Relaxed structures: P2/c YTaO4(001) on P63mc ZnO(11-20)

1 cell of YTaO4(001) on 1 of ZnO(11-20), with [100] along [0001]; the film is strained by +3.1% and +1.8% in the plane and −1.4% along its normal. The learned potential PET-MAD placed the film on the substrate, for up to three pairs of terminations. DFT then relaxed up to 6 Å on each side of the interface, with the rest of the substrate held and the rest of the film rigid, and the same atoms of each slab alone.

The strained slab of P2/c YTaO4(001) alone (28 O, 7 Ta and 7 Y atoms), relaxed in r2SCAN+rVV10:
42
Lattice="5.2019 0 0 0 5.5981 0 0 0 32" pbc="T T F"
O 0.865 5.409 7.129
O 4.09 2.205 7.4
Ta 0.024 1.002 8.216
Y 2.59 3.869 8.282
O 1.372 2.162 8.93
O 3.893 0.042 9.334
O 1.179 5.085 9.701
O 3.793 3.06 10.029
Y 2.381 1.246 10.795
Ta 5.005 4.293 10.819
O 0.958 3.049 11.6
O 0.813 0.137 12.149
O 3.644 5.019 12.074
O 3.464 2.054 12.63
Ta 4.681 0.864 13.409
Y 2.082 3.882 13.407
O 0.699 2.053 14.185
O 3.353 0.172 14.724
O 0.503 4.985 14.685
O 3.156 3.106 15.223
Y 1.775 1.274 16
Ta 4.379 4.291 16
O 0.393 3.101 16.777
O 0.197 0.17 17.276
O 3.05 4.985 17.316
O 2.852 2.054 17.814
Ta 4.068 0.864 18.593
Y 1.469 3.882 18.591
O 0.086 2.053 19.369
O 2.736 0.135 19.842
O 5.107 5.019 19.931
O 2.598 3.039 20.391
Y 1.176 1.245 21.207
Ta 3.752 4.274 21.183
O 4.969 3.056 21.977
O 2.374 5.064 22.286
O 4.866 0.047 22.69
O 2.197 2.159 23.067
Y 0.982 3.883 23.714
Ta 3.548 1.019 23.802
O 4.668 2.227 24.629
O 2.672 5.413 24.866
